Relaxed structures: amorphous Si0.6Y0.4O1.31N0.33 on 4H-SiC

The learned potential PET-MAD made the insulator by melting and quenching. DFT then relaxed each cell, the stacks only partly.

A cell of the glass alone (N13O56Si25Y17), relaxed in r2SCAN:
111
Lattice="11.2353 -0.0828 -0.0835 -0.0828 11.3922 -0.0037 -0.0835 -0.0037 11.7422" pbc="T T T"
N 1.859 5.734 0.143
Si 8.867 9.088 0.084
O 6.23 5.289 0.237
N 8.01 7.766 0.596
O 8.862 4.991 0.707
Si 7.049 1.695 0.892
O 5.7 0.928 1.217
Si 7.381 4.704 1.246
O 11.081 7.427 1.244
O 2.485 10.875 1.195
Si 1.13 6.497 1.481
O 9.476 9.945 1.463
O 8.34 0.828 1.573
O 7.084 3.165 1.723
O 4.784 8.355 1.76
O 2.277 7.633 1.879
O 2.241 3.24 2.026
Y 4.535 10.679 2.008
Y 0.669 9.619 2.302
Si 8.346 10.791 2.333
Y 6.839 7.764 2.424
Y 9.744 6.108 2.506
N 0.673 5.415 2.654
O 7.238 5.511 2.654
O 6.955 10.046 2.718
O 0.182 0.228 2.986
Si 1.783 4.271 3.168
O 2.727 9.797 3.401
O 8.761 7.67 3.731
Y 3.47 7.668 3.776
O 3.164 4.961 3.87
O 8.894 11.034 3.86
O 9.474 4.42 4.005
Si 10.432 0.414 4.091
O 10.965 9.024 4.099
O 9.954 1.967 4.153
N 4.672 -0.018 4.342
O 6.676 1.714 4.251
Y 7.304 3.797 4.275
O 0.969 3.499 4.399
O 4.295 2.844 4.543
Si 10.591 3.399 4.58
Si 3.13 10.65 4.72
Si 5.185 1.513 4.824
O 1.915 6.925 4.914
O 5.749 7.913 4.896
Si 9.814 8.217 4.917
Si 4.083 4.367 5.13
Y 7.12 10.244 5.196
N 5.562 5.191 5.252
O 2.132 0.236 5.433
O 10.761 0.091 5.672
O 3.243 9.329 5.688
N 10.539 6.932 5.805
Si 5.995 6.66 5.951
N 8.77 9.042 6.035
O 10.577 3.478 6.192
Si 0.936 6.858 6.151
O 7.848 3.024 6.383
O 5.362 1.633 6.484
Si 0.967 0.037 6.572
O 3.304 4.386 6.584
O 7.528 6.651 6.567
O 7.675 0.394 6.777
Si 6.894 1.844 6.939
Si 2.484 9.271 7.132
O 0.947 5.583 7.214
O 2.041 7.709 7.246
Si 8.241 8.063 7.3
Y 9.769 1.584 7.35
Y 1.381 3.435 7.423
Y 9.842 5.357 7.44
O 0.839 1.366 7.465
O 5.126 6.968 7.459
N 1.062 10.067 7.499
O 3.729 9.754 8.027
Y 3.127 6.018 8.229
N 7.001 8.875 8.183
O 9.236 7.298 8.354
O 6.965 1.955 8.567
O 10.718 3.252 8.56
Si 5.912 7.757 8.757
O 9.452 0.5 9.164
Y 7.218 11.064 9.251
O 1.949 4.517 9.498
N 8.506 4.123 9.622
O 6.582 6.487 9.637
Si 4.052 9.904 9.61
Y 0.438 9.186 9.651
Si 7.269 2.997 9.839
O 5.84 3.858 9.82
O 1.692 7.215 9.758
O 4.769 8.354 9.799
O 5.162 10.982 9.889
Si 10.146 3.83 9.99
N 10.736 5.438 10.017
Si 1.134 5.768 10.328
O 4.179 5.876 10.295
Si 5.666 5.329 10.428
N 2.648 9.795 10.548
Y 8.795 6.495 10.602
O 9.902 8.574 10.734
O 2.305 1.287 10.964
N 7.534 1.887 11.073
O 10.75 2.811 11.147
O 8.085 10.379 11.126
Y 9.74 0.748 11.257
O 0.335 10.823 11.27
Si 1.968 11.159 11.409
Y 1.764 3.201 11.722
Y 3.37 7.583 11.66

A cell of the glass alone (N13O56Si25Y17), relaxed in r2SCAN:
111
Lattice="11.7269 -0.1179 0.0743 -0.1179 11.6151 0.0441 0.0743 0.0441 11.5682" pbc="T T T"
O 2.727 8.45 0.055
Si 8.739 5.608 0.161
O 8.774 1.357 0.308
Si 2.679 4.864 0.69
Y 1.56 0.937 0.824
Y 5.705 5.459 0.785
O 6.89 11.188 0.813
O 10.807 2.942 0.932
O 9.679 6.592 0.936
Y 5.964 8.971 0.861
O 7.772 4.594 1.001
O 0.493 7.759 1.243
O 2.654 10.836 1.221
O 1.999 3.496 1.318
Si 7.835 0.757 1.537
O 3.372 5.71 1.911
O 6.814 1.864 2.108
O 6.326 7.087 2.057
O 10.795 10.089 2.053
O 11.264 0.994 2.427
Y 10.437 8.024 2.394
O 8.014 8.901 2.527
Si 10.799 2.628 2.605
O 5.089 9.87 2.592
N 8.723 0.112 2.841
O 2.3 1.406 2.922
Si 1.984 3.027 2.949
Si 10.225 11.288 2.9
O 5.456 4.718 3.013
Y 7.48 3.67 3.052
O 0.421 3.345 3.219
Si 7.317 7.613 3.211
Si 3.934 5.146 3.391
Y 3.396 10.716 3.428
N 9.452 2.903 3.476
O 8.567 6.604 3.644
Y 6.843 10.497 3.732
N 3.094 3.792 3.897
O 2.659 8.906 4.31
O 3.818 6.442 4.376
O 6.528 8.119 4.527
O 10.588 11.109 4.566
N 10.952 8.326 4.745
O 4.976 0.132 4.781
Si 2.757 7.505 5.044
Y 9.03 1.385 5.134
Y 4.306 2.414 5.235
O 7.503 5.046 5.245
Si 8.835 6.106 5.22
O 6.801 2.543 5.35
N 10.471 5.567 5.381
O 1.324 6.77 5.371
O 7.667 11.279 5.546
Si 11.473 6.986 5.627
Si 10.884 9.791 5.599
O 11.694 3 6.065
Y 0.709 1.156 6.294
Si 7.439 3.724 6.318
Si 10.599 4.119 6.396
O 4.698 4.252 6.387
Y 6.123 7.087 6.376
O 0.449 10.451 6.39
O 2.861 1.405 6.527
N 9.074 3.349 6.537
N 8.395 7.132 6.461
O 3.462 7.687 6.525
Y 5.982 11.339 6.759
N 9.697 9.618 6.896
O 10.173 0.662 6.988
O 5.373 9.245 6.971
O 11.148 7.415 7.276
Si 9.483 7.999 7.404
Si 3.877 8.915 7.522
O 2.846 10.124 7.695
Si 9.401 11.017 7.815
N 6.839 4.005 7.882
Si 5.134 4.188 7.945
O 10.786 4.696 7.96
O 7.901 11.237 8.367
O 0.874 0.828 8.547
Y 3.254 0.762 8.634
O 4.748 5.669 8.638
Y 0.83 9.799 8.618
O 5.325 0.246 8.658
N 4.29 2.972 8.792
Y 8.961 3.653 8.806
O 6.518 7.419 8.769
O 3.978 8.16 8.957
N 9.274 7.719 9.06
O 10.46 10.904 9.168
Y 11.015 6.301 9.421
Si 11.244 0.766 9.516
Si 5.03 7.042 9.457
N 10.234 2.093 9.722
Si 7.782 7.756 9.818
O 0.76 7.944 10.049
Y 6.604 11.175 10.175
Si 3.782 3.124 10.319
O 2.109 10.725 10.262
O 9.614 4.944 10.492
O 7.346 9.131 10.544
O 2.913 1.839 10.738
O 7.638 6.53 10.931
O 5.124 7.127 11.044
O 4.681 10.239 11.077
O 11.512 0.701 11.201
N 4.055 4.355 11.34
Si 10.3 1.929 11.413
O 1.798 5.939 11.42
Si 3.104 10.075 11.397
Si 1.455 7.587 11.534

A cell of the glass alone (N13O56Si25Y17), relaxed in r2SCAN:
111
Lattice="11.669 -0.0573 0.0568 -0.0573 11.5082 -0.0711 0.0568 -0.0711 11.5033" pbc="T T T"
O 2.998 4.211 0.105
O 5.235 11.287 0.142
N 1.576 11.422 0.183
O 6.687 6.239 0.558
Y 2.01 2.112 0.734
O 8.332 3.942 0.736
Y 4.561 5.693 0.769
O 11.134 7.627 0.774
Y 10.367 9.881 0.954
Si 7.455 5.055 1.405
O 11.042 4.801 1.491
Y 7.503 8.023 1.619
O 10.781 2.19 1.726
Si 1.755 10.689 1.713
N 2.849 9.5 1.896
N 8.581 11.065 1.95
O 5.577 8.928 2.079
O 6.106 4.435 2.19
Y 6.227 11.17 2.264
N 4.276 2.289 2.392
O 8.318 6.05 2.397
O 0.299 10.322 2.391
Si 11.167 3.556 2.511
O 3.811 6.952 2.477
Si 4.037 8.622 2.529
O 2.179 0.656 2.649
O 6.914 1.89 2.564
Y 10.377 6.575 2.661
Si 5.757 2.97 2.881
O 1.131 3.583 2.866
N 9.531 8.64 2.863
Si 3.671 0.985 3.163
Y 9.029 1.61 3.223
Si 8.825 10.104 3.345
N 10.154 3.628 3.83
N 4.477 11.4 3.928
O 7.358 10.108 4.074
O 3.246 4.056 4.229
O 4.006 8.738 4.242
Si 1.661 3.733 4.397
O 9.799 10.91 4.448
O 5.768 3.49 4.475
Y 3.043 6.717 4.561
Y 0.09 9.803 4.609
Si 3.71 10.268 4.95
O 2.083 10.413 5.048
O 1.285 5.165 5.13
O 10.566 5.914 5.138
O 8.151 1.679 5.169
O 1.242 2.461 5.251
Si 4.471 4.013 5.33
Si 10.036 4.283 5.333
N 1.109 7.749 5.349
O 4.416 5.567 5.849
Si 0.315 6.37 5.837
O 8.522 4.563 5.894
Y 8.107 11.27 5.954
O 4.42 2.982 6.519
O 10.897 3.536 6.499
O 7.72 7.179 6.527
O 6.059 0.501 6.598
N 4.077 10.129 6.583
Si 0.511 2.554 6.78
Y 6.817 2.562 6.813
Si 7.997 5.64 7.02
O 11.575 9.98 6.968
O 11.534 1.016 7.075
O 6.787 9.722 7.052
Y 2.099 9.275 7.246
O 0.091 6.115 7.437
Si 5.431 10.738 7.371
O 6.695 4.881 7.565
Si 7.033 8.209 7.616
O 8.463 0.962 7.874
N 1.637 2.949 7.902
Si 0.033 11.303 7.953
Y 4.734 5.792 8.133
O 9.159 5.801 8.129
O 5.652 7.65 8.096
Y 3.606 1.732 8.203
O 2.843 7.393 8.312
O 5.784 2.317 8.698
Si 10.636 5.955 8.705
N 1.547 11.064 8.727
O 8.095 8.447 8.835
N 5.144 11.143 8.992
O 10.472 11.345 9.117
O 3.752 4.094 9.156
Si 9.053 0.513 9.286
Y 1.464 4.279 9.589
O 10.953 4.692 9.64
O 10.87 7.267 9.62
Si 3.068 7.681 9.916
O 8.001 10.886 9.921
Si 7.715 9.287 10.167
O 8.855 1.725 10.336
N 3.272 9.379 10.256
Si 1.775 10.409 10.301
Y 6.359 1.417 10.428
O 4.23 6.679 10.412
Si 4.891 10.197 10.375
O 3.65 1.87 10.502
Si 4.133 3.416 10.581
O 1.663 7.002 10.59
O 6.141 9.082 10.551
O 0.472 9.325 10.557
Si 0.207 7.728 10.772
O 0.666 2.832 10.897
Y 10.218 3.238 11.232
O 5.586 3.622 11.179
O 8.626 8.784 11.4

A cell of the glass alone (N13O56Si25Y17), relaxed in r2SCAN:
111
Lattice="11.8555 -0.1632 -0.0035 -0.1632 10.7601 -0.1363 -0.0035 -0.1363 11.9012" pbc="T T T"
Si 5.42 3.554 0.143
N 11.687 3.149 0.232
O 9.332 2.038 0.252
Si 9.187 6.176 0.35
Si 10.806 8.871 0.352
N 0.674 9.042 0.385
O 5.097 8.076 0.537
Si 5.322 9.69 0.465
O 6.979 3.186 0.633
N 5.587 5.207 0.641
O 10.436 7.189 0.706
O 2.054 1.944 0.924
Y 0.543 5.511 0.881
N 10.022 10.09 1.242
O 4.518 2.711 1.258
O 2.557 4.606 1.305
Si 6.951 4.572 1.575
Si 2.981 3.097 1.667
N 8.267 5.659 1.668
Si 1.338 8.727 1.909
O 5.22 10.327 1.99
O 1.923 7.154 2.109
O 2.6 9.78 2.092
Y 10.141 1.451 2.205
Y 4.312 6.575 2.188
O 11.208 5.29 2.843
O 6.624 3.895 3.007
O 8.457 8.144 2.974
Si 7.955 6.664 3.058
O 0.24 8.744 3.116
Si 3.946 9.962 3.053
O 6.348 6.518 3.244
O 8.321 0.957 3.324
Y 6.267 1.669 3.307
O 2.955 2.987 3.275
O 4.21 8.449 3.609
Y 10.032 9.313 3.693
O 9.909 3.138 3.757
Si 10.192 4.689 3.972
O 11.138 0.571 4.053
O 4.194 5.211 4.094
N 4.181 0.503 4.237
Y 0.747 6.765 4.17
N 8.769 5.751 4.336
Si 3.141 4.045 4.507
O 1.719 4.734 4.853
Y 6.32 4.966 4.922
O 1.587 1.582 5.017
Y 8.99 1.729 5.346
N 6.812 2.525 5.281
O 10.695 7.642 5.282
Si 0.169 0.886 5.392
Si 3.201 1.275 5.362
N 10.876 5.056 5.564
O 1.915 7.769 5.625
Si 9.755 6.351 5.66
N 3.658 2.951 5.769
Y 4.134 7.959 5.837
O 9.082 10.304 5.791
O 6.37 7.187 6.066
O 0.188 10.384 6.217
O 11.192 1.831 6.302
Y 0.553 3.779 6.443
O 3.067 0.419 6.733
Si 6.711 2.705 6.939
O 4.015 6.123 6.869
O 8.819 6.647 6.972
O 5.829 4.194 7.062
Y 0.479 8.31 7.101
Si 4.397 3.344 7.283
Si 7.324 7.395 7.31
Si 9.138 9.897 7.356
N 8.227 2.573 7.565
O 7.82 8.942 7.686
O 4.016 9.112 7.661
O 5.349 2.013 7.765
O 10.384 8.94 7.84
Si 3.006 10.312 7.951
O 1.382 2.208 8.077
N 3.311 4.115 8.345
Si 3.507 5.886 8.35
O 1.99 6.613 8.446
Y 11.834 0.418 8.495
O 1.516 9.733 8.538
N 9.578 0.366 8.634
O 11.317 6.584 8.574
O 0.691 4.443 8.727
O 7.102 6.854 8.804
Si 8.776 1.833 8.948
Si 1.956 3.364 9.021
Si 0.706 6.006 9.27
Y 9.417 7.408 9.255
O 3.508 0.471 9.359
O 4.308 6.344 9.641
O 9.945 2.731 9.788
O 7.635 1.336 10.003
Y 5.501 0.92 10.066
O 5.083 2.912 10.596
O 2.066 3.081 10.583
O 0.682 0.879 10.729
O 10.161 8.899 10.713
O 0.823 6.084 10.825
Y 6.01 6.638 10.802
Y 2.074 10.097 10.946
O 8.285 6.724 11.107
Y 8.886 -0.145 11.34
Si 10.163 3.072 11.385
O 4.176 10.283 11.47
Si 1.065 2.233 11.569
O 9.827 4.678 11.598
O 6.67 9.953 11.56

A cell of the glass alone (N13O56Si25Y17), relaxed in r2SCAN:
111
Lattice="11.8207 0.3195 -0.2785 0.3195 11.1072 -0.2829 -0.2785 -0.2829 11.6563" pbc="T T T"
O 10.105 11.195 -0.294
N 0.643 0.678 0.097
O 4.975 3.287 0.239
O 7.594 9.773 0.326
Si 7.564 8.156 0.429
Si 1.393 8.531 0.527
N 7.495 2.031 0.582
O 9.04 7.553 0.622
O 5.066 0.642 0.672
O 9.83 2.989 0.655
O 3.244 5.414 0.676
Si 5.823 2.077 0.93
O 1.083 3.13 1.11
O 7.448 4.723 1.25
N 0.385 7.454 1.298
O 1.939 9.848 1.338
O 4.897 9.285 1.464
Y 8.859 11.164 1.511
Si 8.354 3.378 1.577
Si 1.306 0.337 1.656
Y 3.285 3.497 1.687
O 6.882 7.657 1.903
O 2.626 1.166 2.033
Si 5.451 8.188 2.503
Y 11.415 3.535 2.634
O 9.454 4.353 2.626
Y 8.643 6.344 2.6
O 4.566 6.84 2.58
N 5.411 2.321 2.657
Y 4.356 0.121 2.814
O 0.17 0.776 2.784
Si 0.484 6.718 2.792
O 8.211 2.31 2.968
O 0.486 5.106 3.031
N 10.449 10.498 3.042
O 6.777 0.16 3.188
O 1.984 7.104 3.422
Si 6.747 1.819 3.533
O 3.197 4.699 3.498
N 10.942 7.48 3.515
Si 11.936 11.182 3.538
Si 3.41 6.306 3.562
Si 10.18 9.08 3.901
N 8.568 8.524 4.023
O 5.55 8.835 3.986
O 1.381 9.943 4.138
Y 7.033 10.288 4.858
O 4.471 0.21 5.042
O 11.492 1.125 5.077
O 0.342 3.241 5.099
N 7.253 6.184 5.076
O 3.68 6.536 5.139
O 6.883 1.685 5.169
Y 1.806 4.873 5.331
Si 11.069 7.406 5.293
Si 8.242 7.529 5.398
O 2.317 1.691 5.528
N 10.935 9.124 5.479
Si 0.727 1.903 5.96
Y 1.598 8.824 5.985
O 0.706 6.62 6.063
N 9.696 6.827 6.127
Y 5.263 7.683 6.09
Si 3.599 0.918 6.223
O 7.4 8.599 6.324
O 6.263 3.784 6.352
Si 6.969 5.26 6.468
Si 6.303 2.09 6.691
O 4.631 2.077 6.902
O 6.403 0.306 7.077
N 3.285 10.98 7.092
O 2.392 4.261 7.247
O 3.455 8.34 7.19
O 5.738 6.02 7.285
O 0.627 1.91 7.574
N 8.24 5.047 7.693
Si 9.726 6.001 7.662
Y 10.451 9.349 7.724
O 0.763 9.499 7.833
O 10.967 5.029 7.871
O 5.582 9.38 7.948
O 7.326 2.341 8.014
Si 3.915 9.685 7.97
Y 4.378 4.487 8.075
Si 6.839 10.46 8.123
O 8.427 10.22 8.356
Si 7.626 3.82 8.737
O 9.921 7.295 8.721
Y 1.252 0.214 8.934
Y 0.976 3.94 8.866
O 10.618 0.088 9.379
O 6.259 4.232 9.483
O 3.461 9.926 9.502
O 6.12 0.033 9.832
N 3.556 5.41 9.832
O 8.671 3.171 9.855
Y 8.113 0.917 10.219
O 1.753 2.168 10.236
O 11.165 2.994 10.267
O 0.854 5.511 10.526
Si 11.253 10.781 10.619
Y 10.67 6.922 10.85
Y 5.188 9.645 10.928
Si 9.817 3.579 10.954
Si 2.404 5.881 10.975
O 6.174 7.363 11.032
O 0.017 8.913 11.027
O 9.817 5.097 11.249
Y 5.297 5.094 11.319
Si 0.626 2.066 11.374
O 2.327 7.531 11.371

A cell of the glass alone (N13O56Si25Y17), relaxed in r2SCAN:
111
Lattice="11.4067 0.0975 0.1192 0.0975 11.3475 0.2048 0.1192 0.2048 11.9552" pbc="T T T"
N 10.586 6.24 0.445
Si 4.489 1.599 0.499
Si 0.063 0.257 0.611
Si 6.707 7.588 0.716
N 10.266 10.674 0.729
Si 0.56 5.22 0.816
N 7.683 11.166 0.836
O 8.355 7.636 1.042
O 6.035 9.056 1.029
O 3.065 1.717 1.218
O 0.189 3.852 1.595
O 6.238 3.859 1.628
Si 9.351 6.386 1.577
Si 1.415 9.144 1.577
O 1.355 10.817 1.646
O 1.575 6.058 1.709
O 5.935 6.649 1.796
O 5.469 1.404 1.894
O 10.866 1.371 1.932
O 8.558 5.032 1.91
Y 3.53 6.676 1.979
O 11.417 8.73 2.398
N 2.757 8.75 2.497
Si 6.35 2.565 2.599
Y 4.051 10.583 2.552
Y 9.023 11.382 2.623
Y 1.642 1.958 2.745
Y 9.87 3.434 2.822
O 7.944 2.107 2.86
O 9.716 6.929 3.095
Y 6.727 5.299 3.319
N 4.199 5.211 3.627
Si 10.667 8.108 3.703
O 2.642 0.145 3.751
O 0.085 2.779 4.138
O 5.031 9.355 4.13
O 9.728 9.466 4.099
N 5.852 3.043 4.182
O 3.042 2.734 4.433
Si 4.3 3.719 4.522
O 8.434 4.446 4.626
O 8.227 11.367 4.748
N 0.247 7.527 4.828
O 5.761 6.847 4.901
Y 2.09 9.16 4.894
Si 4.282 6.067 5.088
O 7.475 8.815 5.053
Si 5.902 8.505 5.154
Si 8.654 9.889 5.305
Y 7.648 2.061 5.468
O 3.188 7.079 5.669
Y 2.58 0.928 5.838
Si 11.13 3.117 5.831
O 0.92 10.739 5.823
O 9.745 2.196 6
O 4.302 4.669 6.029
Si 9.032 5.11 6.006
N 10.728 4.784 6.06
Si 11.028 6.583 6.134
O 9.329 6.728 6.158
O 3.455 10.196 6.383
O 5.52 8.587 6.722
N 0.838 2.268 6.756
O 9.164 10.004 6.828
O 4.384 1.737 7.048
Y 10.886 0.278 7.137
O 6.863 0.752 7.079
O 7.929 4.565 7.098
O 0.439 6.807 7.385
Si 4.309 9.384 7.481
Si 5.398 0.704 7.742
Y 2.564 6.233 7.748
O 3.317 8.353 8.241
Si 0.964 2.924 8.354
O 1.155 4.535 8.391
O 9.188 0.677 8.516
N 5.164 10.473 8.454
Y 7.862 10.364 8.692
Si 7.901 4.551 8.78
O 8.248 2.996 9.094
Y 4.28 3.066 9.135
O 0.818 11.137 9.069
N 2.226 2.15 9.18
O 10.871 2.711 9.159
O 9.049 5.525 9.318
O 5.418 1.19 9.367
Si 9.444 1.997 9.414
O 6.399 4.66 9.387
O 3.62 5.065 9.521
Y 11.101 6.111 9.634
Y 1.745 9.094 9.742
Si 1.771 0.664 9.852
O 1.982 6.875 9.872
O 11.074 8.267 9.871
N 3.13 10.884 10.229
Si 4.807 11.074 10.232
O 8.947 10.146 10.603
O 6.306 10.24 10.577
Si 2.747 5.728 10.724
O 9.281 1.509 10.947
O 0.876 1.019 11.231
O 6.658 7.115 11.254
O 4.858 2.995 11.384
O 1.443 4.953 11.352
Y 5.874 5.094 11.51
Si 9.094 11.346 11.697
Y 10.453 8.738 11.784
O 3.859 6.078 11.851
O 1.312 8.954 11.969
N 4.969 11.558 12.081
Si 6.428 10.678 12.175
